Relaxed structures from a DFT study of As substituting for Si at the coincidence interface of B20 CoSi(001) with Ta-terminated WC-type TaN(0001)

They can include metastable forms and reference structures, such as a clean host or a free molecule. Learned potentials proposed many of the starting structures, and made any amorphous part.

A slab (AsCo80N63Si79Ta84, net moment 1 μB), relaxed in r2SCAN with the first 74 atoms held:
307
Lattice="8.7644 0 0 -4.3822 17.5288 0 0 0 33.45" pbc="T T F"
N 7.292 2.448 13.733
N 1.429 2.474 13.706
N 4.379 2.505 13.719
N -0.018 4.941 13.67
N 2.913 4.954 13.697
N 5.825 4.983 13.695
N -1.473 7.415 13.727
N 1.437 7.44 13.696
N 0.001 9.927 13.716
N 5.828 0.007 13.765
N 4.38 7.473 13.751
N 2.921 9.933 13.775
N 5.842 9.959 13.778
N -1.463 12.439 13.833
N 1.44 12.474 13.785
N 0.008 15.025 13.794
N -1.473 17.503 13.765
N 4.363 17.49 13.776
N 4.381 12.469 13.867
N -2.93 14.991 13.857
N 2.909 14.967 13.851
Ta 2.89 1.722 15.095
Ta 7.297 4.138 15.067
Ta 2.886 6.648 15.109
Ta -1.422 9.074 15.103
Ta 0.023 1.628 15.238
Ta 1.437 4.118 15.25
Ta 4.364 4.226 15.189
Ta 0.008 6.552 15.202
Ta 2.894 11.606 15.223
Ta -1.439 14.159 15.224
Ta -0.01 16.723 15.237
Ta 2.881 16.682 15.194
Ta 5.803 1.726 15.277
Ta 5.821 6.644 15.283
Ta 1.441 9.048 15.258
Ta 4.381 9.159 15.267
Ta 0.008 11.543 15.253
Ta 1.414 14.095 15.29
Ta 5.857 11.592 15.386
Ta 4.412 14.145 15.418
Ta -2.922 16.674 15.365
Co 3.571 2.941 17.19
Co 7.95 3.071 17.195
Co 3.635 7.631 17.232
Co -0.873 7.708 17.216
Si 7.155 0.812 17.318
Si 2.756 5.24 17.264
Si 7.116 5.425 17.272
Si 2.671 0.666 17.35
Si 2.774 9.882 17.358
Si -1.777 9.964 17.398
Co 3.743 12.031 17.443
Co -0.918 12.128 17.419
Co -0.904 16.055 17.429
Co 3.705 16.214 17.409
Si 2.769 14.113 17.507
Si 1.381 12.011 17.594
Si -1.949 14.087 17.613
Si 1.373 16.198 17.593
Si 1.377 7.549 17.685
Si 1.378 2.992 17.815
Si 5.741 3.105 17.772
Co 0.522 5.383 17.993
Co 4.878 5.384 18.036
Si 5.742 7.591 17.963
Co 0.504 9.844 18.002
Co 4.888 0.867 18.053
Co 0.491 0.895 18.177
Co 0.541 14.1 18.211
Si -3.023 16.18 18.212
Co 4.858 9.792 18.264
Si 5.747 11.91 18.281
Co 4.791 14.097 18.467
Ta -0.011 1.605 6.521
Ta 2.911 1.606 6.519
Ta 5.832 1.606 6.52
Ta 1.45 4.12 6.5
Ta 4.372 4.12 6.501
Ta 7.293 4.12 6.5
Ta -0.01 6.638 6.503
Ta 2.912 6.639 6.505
Ta 5.832 6.639 6.506
Ta 1.452 9.15 6.526
Ta -1.471 9.15 6.527
Ta 4.373 9.15 6.531
Ta -0.01 16.633 6.549
Ta 5.833 11.65 6.559
Ta -0.009 11.65 6.553
Ta 2.914 11.65 6.557
Ta -1.471 14.141 6.567
Ta 1.452 14.142 6.565
Ta 4.373 14.141 6.571
Ta -2.932 16.632 6.553
Ta 2.912 16.633 6.551
N 1.449 2.449 7.983
N 4.372 2.449 7.983
N 7.293 2.448 7.983
N -0.011 4.961 7.968
N 2.911 4.962 7.969
N 5.832 4.963 7.97
N -1.471 7.473 7.981
N 1.451 7.473 7.98
N 4.373 7.474 7.984
N -0.009 9.979 8.008
N 2.914 9.98 8.012
N 5.833 9.98 8.014
N -1.471 12.477 8.037
N 1.453 12.477 8.035
N 4.374 12.478 8.041
N -2.932 14.971 8.042
N -0.01 14.971 8.037
N 2.914 14.971 8.04
N -1.472 17.47 8.013
N 1.451 17.47 8.013
N 4.372 17.469 8.015
Ta -0.011 1.618 9.41
Ta 2.91 1.619 9.406
Ta 5.832 1.619 9.409
Ta 1.45 4.126 9.386
Ta 4.371 4.127 9.386
Ta 7.293 4.126 9.384
Ta -0.01 6.635 9.389
Ta 2.912 6.636 9.391
Ta 5.832 6.636 9.394
Ta -1.47 9.142 9.415
Ta 1.452 9.142 9.416
Ta 4.373 9.143 9.423
Ta -0.009 11.644 9.446
Ta -2.932 16.642 9.449
Ta -0.01 16.644 9.441
Ta 2.912 16.643 9.445
Ta 2.914 11.645 9.453
Ta 5.834 11.645 9.458
Ta -1.471 14.144 9.465
Ta 1.452 14.144 9.46
Ta 4.374 14.143 9.473
N 7.291 2.449 10.849
N 1.445 2.458 10.848
N 4.374 2.459 10.848
N -0.008 4.959 10.83
N 2.909 4.96 10.833
N 5.829 4.967 10.833
N -1.474 7.462 10.847
N 1.449 7.468 10.844
N 4.375 7.471 10.854
N -0.005 9.97 10.874
N 2.915 9.971 10.885
N 5.831 9.977 10.888
N -1.473 12.474 10.918
N 1.453 12.477 10.909
N 4.378 12.478 10.93
N -2.933 14.976 10.931
N -0.009 14.978 10.913
N 2.916 14.972 10.923
N -1.475 17.476 10.885
N 1.45 17.483 10.885
N 4.374 17.475 10.892
Ta -0.015 1.62 12.31
Ta 2.909 1.627 12.287
Ta 5.83 1.631 12.315
Ta 1.448 4.129 12.283
Ta 4.371 4.137 12.278
Ta 7.288 4.126 12.259
Ta -0.012 6.624 12.279
Ta 2.912 6.63 12.274
Ta 5.829 6.634 12.3
Ta -1.472 9.128 12.297
Ta 1.456 9.131 12.315
Ta 4.377 9.137 12.333
Ta -0.007 11.636 12.345
Ta 2.91 16.648 12.345
Ta -0.01 16.66 12.341
Ta 2.917 11.637 12.357
Ta 5.835 11.64 12.387
Ta -1.467 14.144 12.375
Ta 1.453 14.145 12.37
Ta 4.375 14.142 12.411
Ta -2.934 16.648 12.371
Co 2.653 4.354 19.348
Co 7.027 4.378 19.322
Si 3.552 2.197 19.441
Si 7.912 2.226 19.436
Si 3.534 6.637 19.415
Si -0.827 6.655 19.398
Co -1.704 8.825 19.432
Co 2.613 8.777 19.383
Co 2.622 17.49 19.431
Si -0.799 11.05 19.536
Co -1.685 17.504 19.518
Si 3.517 11.029 19.578
Co 2.609 13.116 19.559
Si -0.811 15.353 19.623
Si 3.49 15.409 19.643
Co -1.704 13.165 19.66
Si 0.514 4.416 20.175
Si 4.9 4.425 20.195
Si 0.511 8.823 20.215
Si 0.512 0.048 20.341
Si 4.909 0.028 20.294
Co 1.409 2.175 20.331
Co 5.785 2.166 20.299
Co 1.398 6.551 20.292
Co 5.793 6.569 20.282
Si 4.909 8.81 20.308
Co 1.4 10.927 20.429
Si 0.522 13.182 20.375
Co 5.796 10.948 20.451
Si 4.9 13.184 20.492
Co -2.974 15.339 20.508
Co 1.394 15.308 20.48
Co 3.599 3.114 21.583
Co 7.964 3.118 21.57
Si 2.712 5.238 21.621
Si 7.091 5.244 21.612
Co -0.776 7.481 21.576
Co 3.586 7.475 21.585
Si 2.717 0.882 21.707
Si 7.082 0.884 21.696
Si -1.646 9.621 21.7
Si 2.713 9.599 21.706
Co -0.768 11.86 21.729
Co 3.563 11.852 21.724
Co -0.773 16.27 21.728
Co 3.572 16.286 21.721
Si -1.658 14.021 21.818
Si 2.707 14.01 21.797
Si 1.337 3.064 22.463
Si 5.723 3.063 22.455
Co 0.465 5.298 22.489
Co 4.85 5.292 22.503
Si 1.35 7.43 22.456
Si 5.731 7.419 22.459
Co 0.467 0.935 22.584
Co 4.854 0.929 22.574
Co 0.472 9.662 22.569
Co 4.854 9.66 22.581
Si 1.346 11.801 22.579
Si 5.733 11.803 22.585
Si -3.052 16.219 22.581
Si 1.341 16.219 22.576
Co 0.481 14.057 22.666
Co 4.845 14.052 22.661
Co 2.646 4.369 23.789
Co 7.036 4.371 23.78
Co -1.727 8.724 23.812
Co 2.652 8.73 23.837
Co 2.656 0.002 23.869
Co 7.038 0.006 23.878
Si 7.923 2.249 23.898
Si 3.535 2.251 23.897
Si -0.835 6.598 23.865
Si 3.549 6.604 23.866
Co -1.725 13.121 23.921
Co 2.643 13.123 23.918
Si -0.828 10.971 23.956
Si 3.544 10.963 23.963
Si -0.844 15.377 23.969
Si 3.542 15.382 23.974
Si 0.519 0.058 24.742
Si 4.909 0.065 24.745
Co 5.787 2.223 24.718
Si 0.522 4.437 24.67
Si 4.909 4.429 24.685
Co 1.408 6.578 24.69
Co 5.795 6.574 24.696
Si 0.534 8.8 24.716
Si 4.923 8.798 24.723
Co 1.405 2.221 24.782
Co 5.804 10.935 24.767
Co 1.409 10.951 24.784
Si 0.528 13.184 24.8
Si 4.91 13.178 24.789
Co 1.417 15.341 24.79
Co -2.975 15.351 24.79
Co 3.541 3.152 26.007
Co 7.935 3.151 25.992
Co -0.826 7.502 25.979
Co 3.564 7.511 25.983
Co -0.823 16.274 26.047
Co -0.831 11.872 26.062
Co 3.553 11.876 26.06
Co 3.544 16.291 26.061
Si 2.697 0.867 26.226
Si 2.7 5.319 26.187
Si 7.054 5.289 26.245
Si 7.046 0.912 26.266
Si -1.701 9.632 26.305
Si 2.684 9.639 26.298
Si -1.702 14.031 26.329
Si 2.675 14.032 26.34
Co 4.873 5.341 26.82
Co 0.493 5.36 26.804
Co 0.479 0.918 26.871
Co 4.869 0.97 26.859
Si 5.689 3.144 26.887
Si 1.323 7.505 26.871
Si 5.704 7.49 26.885
Co 0.492 9.696 26.863
Co 4.879 9.688 26.878
Si 1.32 11.884 26.942
Si 5.692 11.867 26.941
Co 0.488 14.099 26.915
Co 4.871 14.092 26.907
Si -3.068 16.261 26.937
Si 1.31 16.285 26.941
As 1.271 3.132 27.146

A slab (AsCo80N63Si79Ta84, net moment 0.9 μB), relaxed in r2SCAN with the first 74 atoms held:
307
Lattice="8.7644 0 0 -4.3822 17.5288 0 0 0 33.45" pbc="T T F"
N 7.292 2.448 13.733
N 1.429 2.474 13.706
N 4.379 2.505 13.719
N -0.018 4.941 13.67
N 2.913 4.954 13.697
N 5.825 4.983 13.695
N -1.473 7.415 13.727
N 1.437 7.44 13.696
N 0.001 9.927 13.716
N 5.828 0.007 13.765
N 4.38 7.473 13.751
N 2.921 9.933 13.775
N 5.842 9.959 13.778
N -1.463 12.439 13.833
N 1.44 12.474 13.785
N 0.008 15.025 13.794
N -1.473 17.503 13.765
N 4.363 17.49 13.776
N 4.381 12.469 13.867
N -2.93 14.991 13.857
N 2.909 14.967 13.851
Ta 2.89 1.722 15.095
Ta 7.297 4.138 15.067
Ta 2.886 6.648 15.109
Ta -1.422 9.074 15.103
Ta 0.023 1.628 15.238
Ta 1.437 4.118 15.25
Ta 4.364 4.226 15.189
Ta 0.008 6.552 15.202
Ta 2.894 11.606 15.223
Ta -1.439 14.159 15.224
Ta -0.01 16.723 15.237
Ta 2.881 16.682 15.194
Ta 5.803 1.726 15.277
Ta 5.821 6.644 15.283
Ta 1.441 9.048 15.258
Ta 4.381 9.159 15.267
Ta 0.008 11.543 15.253
Ta 1.414 14.095 15.29
Ta 5.857 11.592 15.386
Ta 4.412 14.145 15.418
Ta -2.922 16.674 15.365
Co 3.571 2.941 17.19
Co 7.95 3.071 17.195
Co 3.635 7.631 17.232
Co -0.873 7.708 17.216
Si 7.155 0.812 17.318
Si 2.756 5.24 17.264
Si 7.116 5.425 17.272
Si 2.671 0.666 17.35
Si 2.774 9.882 17.358
Si -1.777 9.964 17.398
Co 3.743 12.031 17.443
Co -0.918 12.128 17.419
Co -0.904 16.055 17.429
Co 3.705 16.214 17.409
Si 2.769 14.113 17.507
Si 1.381 12.011 17.594
Si -1.949 14.087 17.613
Si 1.373 16.198 17.593
Si 1.377 7.549 17.685
Si 1.378 2.992 17.815
Si 5.741 3.105 17.772
Co 0.522 5.383 17.993
Co 4.878 5.384 18.036
Si 5.742 7.591 17.963
Co 0.504 9.844 18.002
Co 4.888 0.867 18.053
Co 0.491 0.895 18.177
Co 0.541 14.1 18.211
Si -3.023 16.18 18.212
Co 4.858 9.792 18.264
Si 5.747 11.91 18.281
Co 4.791 14.097 18.467
Ta -0.011 1.605 6.521
Ta 2.911 1.606 6.519
Ta 5.832 1.606 6.52
Ta 1.45 4.12 6.5
Ta 4.372 4.12 6.501
Ta 7.293 4.12 6.5
Ta -0.01 6.638 6.503
Ta 2.912 6.639 6.505
Ta 5.832 6.639 6.506
Ta 1.452 9.15 6.526
Ta -1.471 9.15 6.527
Ta 4.373 9.15 6.531
Ta -0.01 16.633 6.549
Ta 5.833 11.65 6.559
Ta -0.009 11.65 6.553
Ta 2.914 11.65 6.557
Ta -1.471 14.141 6.567
Ta 1.452 14.141 6.565
Ta 4.373 14.141 6.571
Ta -2.932 16.632 6.553
Ta 2.912 16.632 6.551
N 1.449 2.449 7.983
N 4.372 2.449 7.983
N 7.293 2.448 7.983
N -0.011 4.961 7.968
N 2.911 4.962 7.969
N 5.832 4.962 7.97
N -1.471 7.473 7.981
N 1.451 7.473 7.98
N 4.373 7.474 7.984
N -0.009 9.979 8.008
N 2.914 9.98 8.012
N 5.833 9.98 8.014
N -1.471 12.477 8.037
N 1.453 12.477 8.035
N 4.374 12.478 8.041
N -2.932 14.971 8.042
N -0.01 14.971 8.037
N 2.914 14.971 8.04
N -1.472 17.47 8.013
N 1.451 17.47 8.013
N 4.372 17.469 8.015
Ta -0.011 1.618 9.41
Ta 2.91 1.619 9.406
Ta 5.832 1.619 9.409
Ta 1.45 4.126 9.386
Ta 4.371 4.127 9.386
Ta 7.293 4.126 9.384
Ta -0.01 6.635 9.389
Ta 2.912 6.636 9.391
Ta 5.832 6.636 9.394
Ta -1.47 9.142 9.415
Ta 1.452 9.142 9.416
Ta 4.373 9.143 9.423
Ta -0.009 11.644 9.446
Ta -2.932 16.642 9.449
Ta -0.01 16.644 9.441
Ta 2.912 16.643 9.445
Ta 2.914 11.645 9.453
Ta 5.834 11.645 9.458
Ta -1.471 14.144 9.464
Ta 1.452 14.144 9.46
Ta 4.374 14.143 9.473
N 7.291 2.449 10.849
N 1.445 2.458 10.848
N 4.374 2.459 10.848
N -0.008 4.959 10.83
N 2.909 4.96 10.833
N 5.829 4.967 10.833
N -1.474 7.462 10.847
N 1.449 7.468 10.844
N 4.375 7.471 10.854
N -0.005 9.97 10.874
N 2.915 9.971 10.885
N 5.831 9.977 10.888
N -1.473 12.474 10.918
N 1.453 12.477 10.909
N 4.378 12.478 10.93
N -2.933 14.976 10.931
N -0.009 14.978 10.913
N 2.916 14.972 10.923
N -1.475 17.475 10.885
N 1.45 17.483 10.885
N 4.374 17.475 10.892
Ta -0.015 1.62 12.31
Ta 2.909 1.627 12.287
Ta 5.83 1.63 12.315
Ta 1.448 4.129 12.283
Ta 4.371 4.137 12.278
Ta 7.288 4.126 12.259
Ta -0.012 6.624 12.279
Ta 2.912 6.63 12.274
Ta 5.829 6.634 12.3
Ta -1.472 9.127 12.297
Ta 1.456 9.131 12.315
Ta 4.377 9.137 12.333
Ta -0.007 11.636 12.345
Ta 2.91 16.648 12.345
Ta -0.01 16.66 12.341
Ta 2.917 11.637 12.357
Ta 5.835 11.64 12.387
Ta -1.467 14.144 12.375
Ta 1.453 14.145 12.37
Ta 4.375 14.142 12.411
Ta -2.934 16.648 12.371
Co 2.653 4.36 19.347
Co 7.028 4.38 19.321
Si 3.553 2.198 19.437
Si 7.911 2.226 19.432
Si 3.537 6.64 19.416
Si -0.83 6.656 19.395
Co -1.706 8.828 19.432
Co 2.616 8.779 19.386
Co 2.62 17.488 19.427
Si -0.796 11.051 19.537
Co -1.684 17.502 19.516
Si 3.515 11.03 19.584
Co 2.61 13.116 19.564
Si -0.812 15.35 19.624
Si 3.489 15.406 19.643
Co -1.705 13.161 19.664
Si 0.513 4.416 20.172
Si 4.902 4.428 20.192
Si 0.513 8.828 20.21
Si 0.511 0.045 20.336
Si 4.908 0.025 20.288
Co 1.41 2.177 20.321
Co 5.785 2.166 20.293
Co 1.393 6.551 20.298
Co 5.795 6.573 20.285
Si 4.909 8.813 20.311
Co 1.399 10.925 20.442
Si 0.522 13.182 20.381
Co 5.795 10.95 20.457
Si 4.899 13.184 20.498
Co -2.973 15.336 20.509
Co 1.392 15.305 20.482
Co 3.603 3.117 21.574
Co 7.961 3.12 21.561
Si 2.715 5.24 21.619
Si 7.094 5.247 21.61
Co -0.76 7.487 21.576
Co 3.586 7.479 21.588
Si 2.713 0.882 21.699
Si 7.079 0.881 21.686
Si -1.64 9.627 21.693
Si 2.717 9.601 21.718
Co 3.571 11.848 21.738
Co -0.769 11.857 21.734
Co -0.772 16.271 21.728
Co 3.571 16.282 21.719
Si -1.66 14.019 21.826
Si 2.707 14.008 21.803
Si 1.336 3.066 22.444
Si 5.726 3.065 22.448
Co 0.466 5.308 22.489
Co 4.852 5.295 22.501
Si 1.359 7.434 22.467
Si 5.726 7.415 22.46
Co 0.462 0.928 22.561
Co 4.854 0.928 22.562
Co 0.47 9.663 22.577
Co 4.864 9.667 22.601
Si 1.346 11.805 22.588
Si 5.738 11.8 22.613
Si -3.055 16.22 22.581
Si 1.339 16.218 22.576
Co 0.478 14.06 22.669
Co 4.846 14.051 22.67
Co 2.646 4.369 23.777
Co 7.036 4.379 23.779
Co -1.723 8.71 23.777
Co 2.654 0.005 23.859
Co 7.034 0.01 23.867
Si 3.54 2.248 23.875
Si 7.92 2.251 23.876
Si -0.829 6.6 23.889
Si 3.546 6.599 23.87
Co 2.659 8.734 23.853
Co -1.727 13.127 23.937
Co 2.646 13.126 23.924
Si -0.829 10.976 23.973
Si 3.554 10.964 23.982
Si -0.844 15.387 23.978
Si 3.541 15.389 23.978
Si 0.517 0.075 24.74
Si 4.905 0.074 24.742
Co 1.406 2.217 24.702
Co 5.79 2.216 24.704
Si 0.525 4.434 24.673
Si 4.91 4.427 24.673
Co 1.407 6.574 24.698
Co 5.796 6.573 24.709
Si 0.539 8.794 24.723
Si 4.929 8.786 24.74
Co 5.836 10.906 24.827
Co 1.399 10.958 24.794
Si 0.526 13.197 24.804
Si 4.911 13.19 24.798
Co -2.977 15.369 24.793
Co 1.413 15.358 24.79
Co 3.543 3.144 25.971
Co 7.927 3.153 25.974
Co -0.84 7.53 26.013
Co 3.553 7.484 25.989
Co -0.829 11.909 26.103
Co 3.555 11.889 26.07
Co -0.833 16.313 26.052
Co 3.541 16.314 26.055
Si 2.662 5.268 26.245
Si 2.67 0.933 26.28
Si 7.051 0.934 26.282
Si 7.045 5.277 26.264
Si 2.684 9.626 26.281
Si -1.699 14.073 26.335
Si 2.676 14.064 26.337
Co 0.476 5.337 26.811
Co 4.849 5.294 26.82
As -1.705 9.696 26.765
Co 0.483 0.993 26.853
Co 4.865 0.985 26.856
Si 1.304 3.15 26.864
Si 5.69 3.134 26.869
Si 5.655 7.41 26.901
Si 1.333 7.475 26.876
Co 0.54 9.695 26.877
Co 4.836 9.674 26.928
Si 1.35 11.918 26.933
Co 0.491 14.124 26.913
Co 4.864 14.147 26.906
Si -3.074 16.323 26.928
Si 1.307 16.309 26.939
Si 5.647 11.949 26.966

A slab (AsCo80N63Si79Ta84, net moment 0.1 μB), relaxed in r2SCAN with the first 74 atoms held:
307
Lattice="8.7644 0 0 -4.3822 17.5288 0 0 0 33.45" pbc="T T F"
N 7.292 2.448 13.733
N 1.429 2.474 13.706
N 4.379 2.505 13.719
N -0.018 4.941 13.67
N 2.913 4.954 13.697
N 5.825 4.983 13.695
N -1.473 7.415 13.727
N 1.437 7.44 13.696
N 0.001 9.927 13.716
N 5.828 0.007 13.765
N 4.38 7.473 13.751
N 2.921 9.933 13.775
N 5.842 9.959 13.778
N -1.463 12.439 13.833
N 1.44 12.474 13.785
N 0.008 15.025 13.794
N -1.473 17.503 13.765
N 4.363 17.49 13.776
N 4.381 12.469 13.867
N -2.93 14.991 13.857
N 2.909 14.967 13.851
Ta 2.89 1.722 15.095
Ta 7.297 4.138 15.067
Ta 2.886 6.648 15.109
Ta -1.422 9.074 15.103
Ta 0.023 1.628 15.238
Ta 1.437 4.118 15.25
Ta 4.364 4.226 15.189
Ta 0.008 6.552 15.202
Ta 2.894 11.606 15.223
Ta -1.439 14.159 15.224
Ta -0.01 16.723 15.237
Ta 2.881 16.682 15.194
Ta 5.803 1.726 15.277
Ta 5.821 6.644 15.283
Ta 1.441 9.048 15.258
Ta 4.381 9.159 15.267
Ta 0.008 11.543 15.253
Ta 1.414 14.095 15.29
Ta 5.857 11.592 15.386
Ta 4.412 14.145 15.418
Ta -2.922 16.674 15.365
Co 3.571 2.941 17.19
Co 7.95 3.071 17.195
Co 3.635 7.631 17.232
Co -0.873 7.708 17.216
Si 7.155 0.812 17.318
Si 2.756 5.24 17.264
Si 7.116 5.425 17.272
Si 2.671 0.666 17.35
Si 2.774 9.882 17.358
Si -1.777 9.964 17.398
Co 3.743 12.031 17.443
Co -0.918 12.128 17.419
Co -0.904 16.055 17.429
Co 3.705 16.214 17.409
Si 2.769 14.113 17.507
Si 1.381 12.011 17.594
Si -1.949 14.087 17.613
Si 1.373 16.198 17.593
Si 1.377 7.549 17.685
Si 1.378 2.992 17.815
Si 5.741 3.105 17.772
Co 0.522 5.383 17.993
Co 4.878 5.384 18.036
Si 5.742 7.591 17.963
Co 0.504 9.844 18.002
Co 4.888 0.867 18.053
Co 0.491 0.895 18.177
Co 0.541 14.1 18.211
Si -3.023 16.18 18.212
Co 4.858 9.792 18.264
Si 5.747 11.91 18.281
Co 4.791 14.097 18.467
Ta -0.011 1.605 6.521
Ta 2.911 1.606 6.519
Ta 5.832 1.606 6.52
Ta 1.45 4.12 6.5
Ta 4.372 4.12 6.501
Ta 7.293 4.12 6.5
Ta -0.01 6.638 6.503
Ta 2.912 6.638 6.505
Ta 5.832 6.639 6.506
Ta 1.452 9.15 6.526
Ta -1.471 9.15 6.527
Ta 4.373 9.15 6.531
Ta -0.01 16.633 6.549
Ta -0.009 11.65 6.553
Ta 2.914 11.65 6.557
Ta 5.833 11.65 6.559
Ta -1.471 14.141 6.567
Ta 1.452 14.141 6.565
Ta 4.373 14.141 6.571
Ta -2.932 16.632 6.553
Ta 2.912 16.632 6.551
N 1.449 2.449 7.983
N 4.372 2.449 7.983
N 7.293 2.448 7.983
N -0.011 4.961 7.968
N 2.911 4.962 7.969
N 5.832 4.963 7.97
N -1.471 7.473 7.981
N 1.451 7.473 7.98
N 4.373 7.474 7.984
N -0.009 9.979 8.008
N 2.914 9.98 8.012
N 5.833 9.98 8.014
N -1.471 12.477 8.037
N 1.453 12.477 8.035
N 4.374 12.478 8.041
N -2.932 14.971 8.042
N -0.01 14.971 8.037
N 2.914 14.971 8.04
N -1.472 17.47 8.013
N 1.451 17.47 8.013
N 4.372 17.469 8.015
Ta -0.011 1.618 9.41
Ta 2.91 1.619 9.406
Ta 5.832 1.619 9.409
Ta 1.45 4.126 9.386
Ta 4.371 4.127 9.386
Ta 7.293 4.126 9.384
Ta -0.01 6.635 9.389
Ta 2.912 6.636 9.391
Ta 5.832 6.636 9.394
Ta -1.47 9.142 9.415
Ta 1.452 9.142 9.416
Ta 4.373 9.143 9.423
Ta -0.009 11.644 9.446
Ta -2.932 16.642 9.449
Ta -0.01 16.644 9.441
Ta 2.912 16.643 9.445
Ta 2.914 11.645 9.453
Ta 5.834 11.645 9.458
Ta -1.471 14.144 9.464
Ta 1.452 14.144 9.46
Ta 4.374 14.143 9.473
N 7.291 2.449 10.849
N 1.445 2.458 10.848
N 4.374 2.459 10.848
N -0.008 4.959 10.83
N 2.909 4.96 10.833
N 5.829 4.967 10.833
N -1.474 7.462 10.847
N 1.449 7.468 10.844
N 4.375 7.471 10.854
N -0.005 9.97 10.874
N 2.915 9.971 10.885
N 5.831 9.977 10.888
N -1.473 12.474 10.918
N 1.453 12.477 10.909
N 4.378 12.478 10.93
N -2.933 14.976 10.931
N -0.009 14.978 10.913
N 2.916 14.972 10.923
N -1.475 17.476 10.885
N 1.45 17.483 10.885
N 4.374 17.475 10.892
Ta -0.015 1.62 12.31
Ta 2.909 1.627 12.287
Ta 5.83 1.631 12.315
Ta 1.448 4.129 12.283
Ta 4.371 4.137 12.278
Ta 7.288 4.126 12.259
Ta -0.012 6.624 12.279
Ta 2.912 6.63 12.274
Ta 5.829 6.634 12.3
Ta -1.472 9.127 12.297
Ta 1.456 9.131 12.315
Ta 4.377 9.137 12.333
Ta -0.007 11.636 12.345
Ta 2.91 16.648 12.345
Ta -0.01 16.66 12.341
Ta 2.917 11.637 12.357
Ta 5.835 11.64 12.387
Ta -1.467 14.144 12.375
Ta 1.453 14.145 12.37
Ta 4.375 14.142 12.411
Ta -2.934 16.648 12.371
Co 2.655 4.354 19.349
Co 7.029 4.382 19.322
Si 3.554 2.198 19.438
Si 7.907 2.226 19.43
Si 3.536 6.639 19.418
Si -0.825 6.659 19.4
Co -1.703 8.825 19.434
Co 2.615 8.778 19.387
Co 2.619 17.487 19.428
Si -0.8 11.048 19.539
Co -1.685 17.506 19.517
Si 3.517 11.027 19.58
Co 2.608 13.115 19.56
Si -0.813 15.351 19.623
Si 3.488 15.406 19.642
Co -1.705 13.164 19.66
Si 0.517 4.423 20.171
Si 4.904 4.428 20.193
Si 0.513 8.824 20.218
Si 0.509 0.042 20.335
Si 4.908 0.026 20.289
Co 1.404 2.173 20.332
Co 5.785 2.167 20.295
Co 1.401 6.555 20.295
Co 5.794 6.573 20.287
Si 4.909 8.812 20.312
Co 1.401 10.926 20.434
Si 0.52 13.179 20.376
Co 5.795 10.948 20.455
Si 4.9 13.183 20.493
Co -2.975 15.338 20.507
Co 1.39 15.304 20.48
Co 3.603 3.116 21.576
Co 7.978 3.119 21.564
Si 2.718 5.241 21.622
Si 7.1 5.251 21.603
Co -0.775 7.485 21.583
Co 3.593 7.474 21.595
Si 2.716 0.88 21.703
Si 7.079 0.881 21.688
Si -1.646 9.621 21.706
Si 2.713 9.598 21.712
Co -0.769 11.861 21.734
Co 3.563 11.851 21.727
Co -0.772 16.271 21.728
Co 3.568 16.283 21.719
Si -1.66 14.021 21.819
Si 2.705 14.009 21.798
Si 5.722 3.059 22.447
Si 1.345 3.069 22.453
Co 0.468 5.295 22.491
Co 4.862 5.301 22.51
Si 1.353 7.428 22.463
Si 5.737 7.42 22.479
Co 0.462 0.935 22.563
Co 4.856 0.926 22.569
Co 0.473 9.66 22.578
Co 4.855 9.659 22.59
Si 1.345 11.802 22.582
Si 5.733 11.804 22.588
Si -3.057 16.219 22.579
Si 1.34 16.218 22.576
Co 0.477 14.059 22.668
Co 4.843 14.054 22.662
Co 7.043 4.363 23.744
Co 2.658 4.372 23.787
Co -1.727 8.726 23.826
Co 2.657 8.727 23.844
Co 2.65 0.002 23.863
Co 7.034 0.011 23.874
Si 3.542 2.246 23.879
Si 7.924 2.25 23.896
Si -0.827 6.606 23.872
Si 3.558 6.597 23.883
Co -1.727 13.126 23.924
Co 2.64 13.127 23.919
Si -0.83 10.973 23.96
Si 3.544 10.967 23.968
Si -0.848 15.383 23.975
Si 3.539 15.387 23.976
Si 0.516 0.066 24.743
Si 4.903 0.066 24.744
Co 1.406 2.214 24.709
Co 5.793 2.22 24.722
Si 0.538 4.429 24.67
Si 4.913 4.426 24.68
Co 5.825 6.546 24.748
Co 1.405 6.574 24.699
Si 0.536 8.799 24.724
Si 4.923 8.794 24.729
Co 5.803 10.94 24.773
Co 1.406 10.955 24.786
Si 0.527 13.189 24.803
Si 4.907 13.188 24.791
Co 1.411 15.347 24.789
Co -2.98 15.361 24.791
Co 3.548 3.139 25.977
Co 7.928 3.175 25.999
Co -0.826 7.527 26.015
Co 3.557 7.503 25.991
Co -0.833 11.882 26.066
Co 3.549 11.89 26.061
Co -0.837 16.297 26.051
Co 3.539 16.302 26.059
Si 2.679 5.273 26.237
Si 2.663 0.916 26.28
Si 7.045 0.925 26.296
Si 2.679 9.648 26.294
Si -1.703 9.652 26.319
Si -1.702 14.049 26.324
Si 2.674 14.046 26.34
As 7.059 5.33 26.618
Co 0.537 5.333 26.829
Co 4.851 0.946 26.865
Co 0.477 0.985 26.852
Si 1.331 3.131 26.864
Si 5.647 3.072 26.891
Co 4.842 5.326 26.855
Si 1.347 7.506 26.866
Si 5.647 7.554 26.908
Co 0.494 9.703 26.872
Co 4.864 9.722 26.884
Si 1.319 11.893 26.946
Si 5.688 11.891 26.942
Co 0.485 14.107 26.916
Co 4.872 14.117 26.908
Si -3.078 16.306 26.93
Si 1.304 16.287 26.942
